Relaxed structures: amorphous Sr0.7Zr0.3O1.3 on GaN

The learned potential PET-MAD made the insulator by melting and quenching. DFT then relaxed each cell, the stacks only partly.

A periodic stack with two interfaces, and hydrogen caps where the channel is cut (Ga120H18N120O69Sr32Zr14), relaxed in r2SCAN:
373
Lattice="9.5674 5.5237 0 -9.5674 5.5237 0 0 0 51.6084" pbc="T T T"
Ga -4.775 2.757 0.032
Ga 1.576 2.77 0.029
Ga -1.57 2.789 0.071
Ga 3.216 5.546 0.123
N -3.22 7.353 0.532
N -3.176 1.845 0.643
N 1.59 4.617 0.64
N 4.812 4.591 0.642
N -1.599 4.655 0.605
Ga -6.364 5.538 0.593
N 0.022 7.382 0.607
N -1.566 10.137 0.599
N 0.006 1.848 0.673
N 3.184 1.874 0.694
N -4.754 4.606 0.676
N 3.207 7.389 0.694
N 1.581 10.133 0.667
Ga -3.192 7.362 2.514
Ga -0.001 1.838 2.601
Ga -4.735 4.584 2.648
Ga -1.592 4.62 2.559
Ga 1.583 4.612 2.585
Ga 4.797 4.6 2.583
Ga -0.005 7.363 2.555
Ga 3.189 7.371 2.616
Ga 6.384 7.356 2.586
Ga -1.594 10.124 2.55
Ga 1.551 10.105 2.643
Ga 3.192 1.893 2.658
N 0 0 3.237
N -4.784 2.762 3.237
N -1.595 2.762 3.237
N 1.595 2.762 3.237
N 4.784 2.762 3.237
N -6.378 5.524 3.237
N -3.189 5.524 3.237
N 0 5.524 3.237
N 3.189 5.524 3.237
N 6.378 5.524 3.237
N -1.595 8.286 3.237
N 1.595 8.286 3.237
Ga 0 0 5.194
Ga -4.784 2.762 5.194
Ga -1.595 2.762 5.194
Ga 1.595 2.762 5.194
Ga 4.784 2.762 5.194
Ga -6.378 5.524 5.194
Ga -3.189 5.524 5.194
Ga 0 5.524 5.194
Ga 3.189 5.524 5.194
Ga 6.378 5.524 5.194
Ga -1.595 8.286 5.194
Ga 1.595 8.286 5.194
N -3.189 1.841 5.835
N 0 1.841 5.835
N 3.189 1.841 5.835
N -7.973 4.603 5.835
N -4.784 4.603 5.835
N -1.595 4.603 5.835
N 1.595 4.603 5.835
N 4.784 4.603 5.835
N 7.973 4.603 5.835
N -3.189 7.365 5.835
N 0 7.365 5.835
N 3.189 7.365 5.835
Ga -3.189 1.841 7.791
Ga 0 1.841 7.791
Ga 3.189 1.841 7.791
Ga -7.973 4.603 7.791
Ga -4.784 4.603 7.791
Ga -1.595 4.603 7.791
Ga 1.595 4.603 7.791
Ga 4.784 4.603 7.791
Ga 7.973 4.603 7.791
Ga -3.189 7.365 7.791
Ga 0 7.365 7.791
Ga 3.189 7.365 7.791
N 0 0 8.432
N -4.784 2.762 8.432
N -1.595 2.762 8.432
N 1.595 2.762 8.432
N 4.784 2.762 8.432
N -6.378 5.524 8.432
N -3.189 5.524 8.432
N 0 5.524 8.432
N 3.189 5.524 8.432
N 6.378 5.524 8.432
N -1.595 8.286 8.432
N 1.595 8.286 8.432
Ga 0 0 10.389
Ga -4.784 2.762 10.389
Ga -1.595 2.762 10.389
Ga 1.595 2.762 10.389
Ga 4.784 2.762 10.389
Ga -6.378 5.524 10.389
Ga -3.189 5.524 10.389
Ga 0 5.524 10.389
Ga 3.189 5.524 10.389
Ga 6.378 5.524 10.389
Ga -1.595 8.286 10.389
Ga 1.595 8.286 10.389
N -3.189 1.841 11.029
N 0 1.841 11.029
N 3.189 1.841 11.029
N -7.973 4.603 11.029
N -4.784 4.603 11.029
N -1.595 4.603 11.029
N 1.595 4.603 11.029
N 4.784 4.603 11.029
N 7.973 4.603 11.029
N -3.189 7.365 11.029
N 0 7.365 11.029
N 3.189 7.365 11.029
H -3.189 1.841 12.049
H 0 1.841 12.049
H 3.189 1.841 12.049
H -7.973 4.603 12.049
H -1.595 4.603 12.049
H 4.784 4.603 12.049
H -3.189 7.365 12.049
H 0 7.365 12.049
H 3.189 7.365 12.049
H -3.189 1.841 16.009
H 0 1.841 16.009
H 3.189 1.841 16.009
H -7.973 4.603 16.009
H -1.595 4.603 16.009
H 4.784 4.603 16.009
H -3.189 7.365 16.009
H 0 7.365 16.009
H 3.189 7.365 16.009
N -3.189 1.841 17.029
N 0 1.841 17.029
N 3.189 1.841 17.029
N -7.973 4.603 17.029
N -4.784 4.603 17.029
N -1.595 4.603 17.029
N 1.595 4.603 17.029
N 4.784 4.603 17.029
N 7.973 4.603 17.029
N -3.189 7.365 17.029
N 0 7.365 17.029
N 3.189 7.365 17.029
Ga 0 0 17.669
Ga -4.784 2.762 17.669
Ga -1.595 2.762 17.669
Ga 1.595 2.762 17.669
Ga 4.784 2.762 17.669
Ga -6.378 5.524 17.669
Ga -3.189 5.524 17.669
Ga 0 5.524 17.669
Ga 3.189 5.524 17.669
Ga 6.378 5.524 17.669
Ga -1.595 8.286 17.669
Ga 1.595 8.286 17.669
N 0 0 19.626
N -4.784 2.762 19.626
N -1.595 2.762 19.626
N 1.595 2.762 19.626
N 4.784 2.762 19.626
N -6.378 5.524 19.626
N -3.189 5.524 19.626
N 0 5.524 19.626
N 3.189 5.524 19.626
N 6.378 5.524 19.626
N -1.595 8.286 19.626
N 1.595 8.286 19.626
Ga -3.189 1.841 20.266
Ga 0 1.841 20.266
Ga 3.189 1.841 20.266
Ga -7.973 4.603 20.266
Ga -4.784 4.603 20.266
Ga -1.595 4.603 20.266
Ga 1.595 4.603 20.266
Ga 4.784 4.603 20.266
Ga 7.973 4.603 20.266
Ga -3.189 7.365 20.266
Ga 0 7.365 20.266
Ga 3.189 7.365 20.266
N -3.189 1.841 22.223
N 0 1.841 22.223
N 3.189 1.841 22.223
N -7.973 4.603 22.223
N -4.784 4.603 22.223
N -1.595 4.603 22.223
N 1.595 4.603 22.223
N 4.784 4.603 22.223
N 7.973 4.603 22.223
N -3.189 7.365 22.223
N 0 7.365 22.223
N 3.189 7.365 22.223
Ga 0 0 22.863
Ga -4.784 2.762 22.863
Ga -1.595 2.762 22.863
Ga 1.595 2.762 22.863
Ga 4.784 2.762 22.863
Ga -6.378 5.524 22.863
Ga -3.189 5.524 22.863
Ga 0 5.524 22.863
Ga 3.189 5.524 22.863
Ga 6.378 5.524 22.863
Ga -1.595 8.286 22.863
Ga 1.595 8.286 22.863
N 0 0 24.82
N -4.784 2.762 24.82
N -1.595 2.762 24.82
N 1.595 2.762 24.82
N 4.784 2.762 24.82
N -6.378 5.524 24.82
N -3.189 5.524 24.82
N 0 5.524 24.82
N 3.189 5.524 24.82
N 6.378 5.524 24.82
N -1.595 8.286 24.82
N 1.595 8.286 24.82
Ga -4.818 4.586 25.423
Ga -1.562 4.584 25.439
Ga -3.19 7.391 25.399
Ga 3.164 1.831 25.483
Ga -3.185 1.859 25.466
Ga 1.603 4.609 25.533
Ga 4.788 4.599 25.465
Ga 3.19 7.349 25.471
Ga -0.008 7.376 25.49
Ga -1.577 10.125 25.457
Ga 1.588 10.129 25.479
Ga -0.008 1.839 25.558
N -3.231 7.338 27.343
N 3.097 1.789 27.423
N -3.197 1.898 27.397
N 4.852 4.532 27.403
N -4.813 4.575 27.391
N -1.575 4.608 27.41
N 3.208 7.302 27.399
N -0.059 7.424 27.434
N -1.564 10.112 27.369
N 1.601 10.105 27.396
N 1.607 4.65 27.515
N -0.056 1.851 27.55
Ga -3.208 5.493 27.611
Ga 6.457 5.573 27.917
Ga -4.865 8.172 27.994
Ga 1.616 8.263 28.004
Ga -6.414 5.474 28.122
Ga 3.312 5.482 28.14
Ga -0.027 5.605 28.134
Ga -1.704 8.31 28.086
Ga 4.755 8.255 28.071
Ga -1.668 2.815 28.228
Ga 1.564 2.791 28.191
Ga 0.013 10.984 28.168
O 6.628 5.658 29.735
O -4.931 7.96 29.822
O 1.814 8.148 29.809
O -6.27 5.183 29.924
O 3.798 5.232 29.936
O -0.281 5.884 29.91
O 4.647 8.287 29.893
O -2.274 8.38 29.874
O 1.569 2.912 30.017
O -1.929 3.125 30.05
O 0.101 10.766 29.96
Zr 5.583 4.113 30.455
Sr -0.19 1.77 31.024
Sr 1.673 5.259 31.04
Sr -0.197 8.587 30.978
Sr -2.31 5.559 31.07
Zr 3.152 8.991 31.067
Sr -6.483 7.064 31.41
Sr 6.03 7.235 31.369
O 5.741 4.472 32.333
O 1.961 7.373 32.308
O -6.941 4.885 32.514
O -4.795 3.278 32.646
O -4.241 6.379 32.872
O -0.999 6.355 32.98
O 0.86 2.022 33.163
O -0.361 8.986 33.439
Sr -2.633 8.22 33.609
Zr -5.24 4.936 33.734
Zr 0.772 7.344 33.872
Sr -8.668 5.326 34.136
O 2.004 8.491 35.111
Sr -1.786 5.271 35.203
O 0.71 5.678 35.18
O -6.541 5.814 35.175
Sr 0.76 3.066 35.3
O -4.245 4.524 35.486
Sr 5.545 7.679 35.793
O -2.456 7.457 35.853
O -1.616 2.692 35.968
Zr -6.694 4.27 36.648
Sr -4.678 7.007 36.567
Sr 1.524 6.877 37.139
O 3.807 8.241 37.441
O 1.065 9.634 37.438
O 0.661 1.963 37.498
Zr -1.371 1.827 37.892
O 6.246 6.718 37.853
Sr -1.558 8.651 37.915
O -6.284 5.664 38.103
O -3.993 8.338 38.459
O 2.575 5.357 38.589
O 8.759 5.588 38.901
O -0.33 6.828 38.926
O -1.671 3.353 39.147
Sr 4.854 5.068 39.096
Zr -8.344 5.521 39.079
Sr 0.982 3.765 39.192
Sr -4.294 3.019 39.402
Sr -5.403 7.079 39.875
O 1.765 1.654 40.186
Sr 1.726 7.07 40.31
O 1.817 9.631 40.371
Sr -1.628 5.46 40.485
O 4.334 6.689 40.935
O -4.212 5.262 41.036
O 0.609 4.985 41.404
O 4.158 3.6 41.728
Sr -6.178 4.134 42.281
Sr 1.813 2.672 42.351
Zr 3.86 5.492 42.561
Sr -4.24 6.896 42.849
O 2.629 7.24 43.102
O -6.526 6.439 43.434
Sr 0.617 5.99 43.538
O -1.862 6.477 43.506
O 2.408 4.492 43.815
O 5.04 5.512 44.145
O -4.858 4.081 44.498
Sr -2.792 4.95 45.143
Sr -1.934 8.262 45.127
Sr 3.977 7.522 45.231
Sr 3.982 3.656 45.3
Sr -6.287 5.637 45.601
O -4.08 7.107 45.67
O -0.552 7.013 46.674
O -2.152 9.65 47.058
O 2.924 9.054 47.33
O -1.849 4.463 47.371
O -8.011 6.32 47.396
O 1.108 3.651 47.522
O 4.527 4.421 47.507
O 5.246 7.403 47.5
O 2.153 6.066 47.615
O -1.672 1.547 47.669
Zr 0.052 5.451 47.768
Zr 6.372 5.602 47.837
Sr -0.015 9.114 48.213
Sr -3.314 7.529 48.299
Zr 0.25 1.855 48.409
Zr 3.302 7.523 48.544
Zr -2.922 3.291 48.624
Zr 2.926 4.133 48.705
Sr -6.735 5.278 49.115
O -3.428 5.214 49.602
O 4.336 2.757 49.692
O 6.403 5.531 49.746
O 0.08 5.591 49.688
O -9.21 5.706 49.737
O -1.573 8.238 49.704
O 1.648 2.723 49.81
O -1.446 2.831 49.848
O -4.761 2.87 49.81
O 1.937 8.506 49.795
O 3.263 5.683 49.901
Ga -3.194 5.51 51.427
Ga 0 0.04 51.541
Ga 4.751 2.779 51.496
Ga 0.008 5.554 51.517
Ga -1.584 8.288 51.485
Ga 6.398 5.522 51.563
Ga 1.624 8.278 51.595

A periodic stack with two interfaces, and hydrogen caps where the channel is cut (Ga120H18N120O69Sr32Zr14), relaxed in r2SCAN:
373
Lattice="9.5674 5.5237 0 -9.5674 5.5237 0 0 0 50.6063" pbc="T T T"
Ga -1.623 2.718 0.005
Ga 6.378 5.555 0.017
Ga -4.751 8.215 0.087
Ga 3.195 5.506 0.441
Ga -0.001 0.011 0.469
N -4.782 4.569 0.485
N -1.543 4.584 0.567
N -3.122 7.343 0.627
N -0.012 7.378 0.586
N 3.169 7.372 0.628
N 0.037 1.871 0.671
N 1.598 4.566 0.686
N 4.805 4.569 0.682
N 7.954 4.615 0.691
N -6.367 7.336 0.676
N 6.347 7.366 0.677
N 1.601 10.099 0.653
Ga -4.774 4.599 2.492
Ga -1.591 4.611 2.528
Ga -0.004 7.368 2.529
Ga -3.2 1.849 2.588
Ga 0.002 1.876 2.636
Ga 1.566 4.59 2.631
Ga 4.805 4.586 2.645
Ga -3.167 7.35 2.561
Ga -6.38 7.356 2.594
Ga 3.19 7.402 2.599
Ga -1.62 10.107 2.639
Ga 1.626 10.107 2.615
N 0 0 3.237
N -4.784 2.762 3.237
N -1.595 2.762 3.237
N 1.595 2.762 3.237
N 4.784 2.762 3.237
N -6.378 5.524 3.237
N -3.189 5.524 3.237
N 0 5.524 3.237
N 3.189 5.524 3.237
N 6.378 5.524 3.237
N -1.595 8.286 3.237
N 1.595 8.286 3.237
Ga 0 0 5.194
Ga -4.784 2.762 5.194
Ga -1.595 2.762 5.194
Ga 1.595 2.762 5.194
Ga 4.784 2.762 5.194
Ga -6.378 5.524 5.194
Ga -3.189 5.524 5.194
Ga 0 5.524 5.194
Ga 3.189 5.524 5.194
Ga 6.378 5.524 5.194
Ga -1.595 8.286 5.194
Ga 1.595 8.286 5.194
N -3.189 1.841 5.835
N 0 1.841 5.835
N 3.189 1.841 5.835
N -7.973 4.603 5.835
N -4.784 4.603 5.835
N -1.595 4.603 5.835
N 1.595 4.603 5.835
N 4.784 4.603 5.835
N 7.973 4.603 5.835
N -3.189 7.365 5.835
N 0 7.365 5.835
N 3.189 7.365 5.835
Ga -3.189 1.841 7.792
Ga 0 1.841 7.792
Ga 3.189 1.841 7.792
Ga -7.973 4.603 7.792
Ga -4.784 4.603 7.792
Ga -1.595 4.603 7.792
Ga 1.595 4.603 7.792
Ga 4.784 4.603 7.792
Ga 7.973 4.603 7.792
Ga -3.189 7.365 7.792
Ga 0 7.365 7.792
Ga 3.189 7.365 7.792
N 0 0 8.432
N -4.784 2.762 8.432
N -1.595 2.762 8.432
N 1.595 2.762 8.432
N 4.784 2.762 8.432
N -6.378 5.524 8.432
N -3.189 5.524 8.432
N 0 5.524 8.432
N 3.189 5.524 8.432
N 6.378 5.524 8.432
N -1.595 8.286 8.432
N 1.595 8.286 8.432
Ga 0 0 10.389
Ga -4.784 2.762 10.389
Ga -1.595 2.762 10.389
Ga 1.595 2.762 10.389
Ga 4.784 2.762 10.389
Ga -6.378 5.524 10.389
Ga -3.189 5.524 10.389
Ga 0 5.524 10.389
Ga 3.189 5.524 10.389
Ga 6.378 5.524 10.389
Ga -1.595 8.286 10.389
Ga 1.595 8.286 10.389
N -3.189 1.841 11.029
N 0 1.841 11.029
N 3.189 1.841 11.029
N -7.973 4.603 11.029
N -4.784 4.603 11.029
N -1.595 4.603 11.029
N 1.595 4.603 11.029
N 4.784 4.603 11.029
N 7.973 4.603 11.029
N -3.189 7.365 11.029
N 0 7.365 11.029
N 3.189 7.365 11.029
H -3.189 1.841 12.049
H 0 1.841 12.049
H 3.189 1.841 12.049
H -7.973 4.603 12.049
H -1.595 4.603 12.049
H 4.784 4.603 12.049
H -3.189 7.365 12.049
H 0 7.365 12.049
H 3.189 7.365 12.049
H -3.189 1.841 16.009
H 0 1.841 16.009
H 3.189 1.841 16.009
H -7.973 4.603 16.009
H -1.595 4.603 16.009
H 4.784 4.603 16.009
H -3.189 7.365 16.009
H 0 7.365 16.009
H 3.189 7.365 16.009
N -3.189 1.841 17.029
N 0 1.841 17.029
N 3.189 1.841 17.029
N -7.973 4.603 17.029
N -4.784 4.603 17.029
N -1.595 4.603 17.029
N 1.595 4.603 17.029
N 4.784 4.603 17.029
N 7.973 4.603 17.029
N -3.189 7.365 17.029
N 0 7.365 17.029
N 3.189 7.365 17.029
Ga 0 0 17.669
Ga -4.784 2.762 17.669
Ga -1.595 2.762 17.669
Ga 1.595 2.762 17.669
Ga 4.784 2.762 17.669
Ga -6.378 5.524 17.669
Ga -3.189 5.524 17.669
Ga 0 5.524 17.669
Ga 3.189 5.524 17.669
Ga 6.378 5.524 17.669
Ga -1.595 8.286 17.669
Ga 1.595 8.286 17.669
N 0 0 19.626
N -4.784 2.762 19.626
N -1.595 2.762 19.626
N 1.595 2.762 19.626
N 4.784 2.762 19.626
N -6.378 5.524 19.626
N -3.189 5.524 19.626
N 0 5.524 19.626
N 3.189 5.524 19.626
N 6.378 5.524 19.626
N -1.595 8.286 19.626
N 1.595 8.286 19.626
Ga -3.189 1.841 20.266
Ga 0 1.841 20.266
Ga 3.189 1.841 20.266
Ga -7.973 4.603 20.266
Ga -4.784 4.603 20.266
Ga -1.595 4.603 20.266
Ga 1.595 4.603 20.266
Ga 4.784 4.603 20.266
Ga 7.973 4.603 20.266
Ga -3.189 7.365 20.266
Ga 0 7.365 20.266
Ga 3.189 7.365 20.266
N -3.189 1.841 22.223
N 0 1.841 22.223
N 3.189 1.841 22.223
N -7.973 4.603 22.223
N -4.784 4.603 22.223
N -1.595 4.603 22.223
N 1.595 4.603 22.223
N 4.784 4.603 22.223
N 7.973 4.603 22.223
N -3.189 7.365 22.223
N 0 7.365 22.223
N 3.189 7.365 22.223
Ga 0 0 22.863
Ga -4.784 2.762 22.863
Ga -1.595 2.762 22.863
Ga 1.595 2.762 22.863
Ga 4.784 2.762 22.863
Ga -6.378 5.524 22.863
Ga -3.189 5.524 22.863
Ga 0 5.524 22.863
Ga 3.189 5.524 22.863
Ga 6.378 5.524 22.863
Ga -1.595 8.286 22.863
Ga 1.595 8.286 22.863
N 0 0 24.82
N -4.784 2.762 24.82
N -1.595 2.762 24.82
N 1.595 2.762 24.82
N 4.784 2.762 24.82
N -6.378 5.524 24.82
N -3.189 5.524 24.82
N 0 5.524 24.82
N 3.189 5.524 24.82
N 6.378 5.524 24.82
N -1.595 8.286 24.82
N 1.595 8.286 24.82
Ga -4.816 4.594 25.437
Ga -1.595 4.614 25.358
Ga 6.344 7.344 25.415
Ga 0.04 1.81 25.465
Ga 3.181 1.86 25.532
Ga -7.979 4.607 25.493
Ga 1.625 4.591 25.469
Ga 4.787 4.604 25.501
Ga -3.185 7.407 25.464
Ga 0.004 7.405 25.471
Ga 3.175 7.36 25.493
Ga -1.592 10.112 25.551
N 6.347 7.374 27.348
N -0.012 1.806 27.436
N -7.993 4.638 27.404
N -4.826 4.621 27.387
N -1.611 4.62 27.436
N 1.604 4.623 27.426
N 4.801 4.616 27.423
N -3.175 7.385 27.413
N 0.026 7.396 27.421
N 3.177 7.372 27.412
N 3.111 1.939 27.475
N -1.603 10.038 27.505
Ga -1.612 2.727 27.628
Ga -3.258 5.56 27.727
Ga 0.023 5.561 27.771
Ga 3.237 5.542 28.122
Ga 6.396 5.499 28.12
Ga -6.445 5.611 28.085
Ga 4.76 8.288 28.063
Ga 1.63 8.357 28.135
Ga 4.772 2.784 28.156
Ga -0.012 10.969 28.225
Ga 1.479 2.827 28.274
Ga -1.576 8.188 28.315
O -4.801 2.811 29.848
O 6.46 5.997 29.841
O 3.305 5.487 29.938
O -6.375 5.623 29.856
O -4.567 8.196 29.904
O 1.65 8.5 29.933
O 0.899 3.231 29.966
O 9.406 5.491 30.003
O -1.341 7.515 30
Sr -1.274 1.752 30.877
Zr -6.149 4.029 31.044
Sr 1.288 6.437 31.01
Zr 4.911 6.464 31.156
Sr 3.268 3.296 31.293
Sr -3.433 6.772 31.496
Sr -0.267 9.295 31.684
O -4.568 4.756 31.929
O 3.319 7.565 31.934
O 6.35 7.288 32.315
O 4.851 4.959 32.472
O -7.38 4.437 32.702
O -5.557 7.394 33.062
O 0.764 7.379 33.117
O 7.583 4.603 33.709
O -2.455 6.265 33.722
Sr -3.376 3.942 33.781
Zr 2.608 8.098 33.899
Zr -6.322 5.892 34.129
Zr 6.013 5.917 34.101
O 3.988 6.772 34.481
Sr -3.731 8.194 34.597
O -5.618 4.035 34.676
O -2.547 1.946 34.882
O -8.064 6.074 35.036
Sr -0.5 6.463 35.038
Sr -0.165 2.203 35.41
Sr -0.294 9.854 35.496
O 1.659 8.081 35.721
O 5.429 4.922 35.863
O -5.278 6.473 35.861
Sr 3.016 5.651 36.325
O 1.485 3.748 36.469
O -1.77 7.978 36.496
O -1.324 4.238 36.577
Sr -6.357 4.17 36.978
O 8.466 6.067 37.011
Sr -2.877 2.247 37.217
Sr -3.242 6.162 37.344
Sr 2.924 2.042 37.703
Sr 6.703 4.13 37.82
Zr 0.194 4.387 37.971
O 1.245 6.033 38.1
O -4.211 4.072 38.294
O -7.437 5.42 38.672
O -4.439 8.011 38.687
Sr -0.135 0.656 39.112
O 0.88 2.965 39.198
O -1.478 5.263 39.341
Sr -0.113 7.513 39.338
O -2.272 2.297 39.677
O -1.298 9.543 39.741
Zr -3.125 4.133 40.018
Sr -6.715 4.463 40.704
Sr -4.25 7.885 41.044
O -4.857 2.949 41.141
O -4.291 5.507 41.149
Sr -0.149 3.11 41.421
O 0.832 8.644 41.44
Sr 6.331 6.714 41.683
O -0.488 0.662 41.827
Zr -0.882 9.767 41.778
O -2.355 3.809 42.087
O 6.616 4.212 42.052
Zr -4.318 4.017 42.827
O -6.331 4.873 43.389
O 4.296 2.516 43.608
O 0.514 3.107 43.716
O -3.924 2.358 43.753
O -0.683 9.407 43.791
Sr 1.533 8.387 44.034
O -3.791 5.419 44.441
Sr -3.029 9.18 44.381
Sr 0.344 0.681 44.492
Sr -1.748 3.471 44.526
Sr 2.463 4.064 44.647
Zr -5.619 6.372 44.563
O 2.339 1.786 45.743
O 1.992 6.437 45.742
O 1.324 9.794 46.002
O -1.2 5.291 46.1
O -1.114 1.605 46.316
O 6.386 5.246 46.323
O -2.782 7.729 46.422
O -3.359 3.432 46.641
O -5.149 6.037 46.597
Zr -3.067 5.57 46.667
O 4.022 3.781 46.84
Sr -0.097 7.302 47.042
Sr -6.089 3.791 47.225
Zr 6.7 7.098 47.357
Sr -0.175 3.626 47.52
Zr 3.273 1.987 47.571
Zr 6.135 3.71 47.627
Sr 2.964 5.903 47.764
Sr 0.376 10.605 47.876
O 1.773 2.8 48.744
O -2.877 5.532 48.657
O 0.586 5.598 48.748
O -6.803 5.725 48.737
O 4.713 7.687 48.652
O 1.619 8.441 48.662
O -1.557 8.784 48.696
O 6.259 5.445 48.83
O -1.596 2.231 48.867
O -4.692 8.08 48.887
Ga -3.136 5.516 50.444
Ga 4.789 8.198 50.411
Ga 1.567 8.264 50.449
Ga -6.404 5.529 50.51
Ga 0.059 5.547 50.476
Ga -1.579 8.32 50.473
Ga 1.654 2.749 50.573
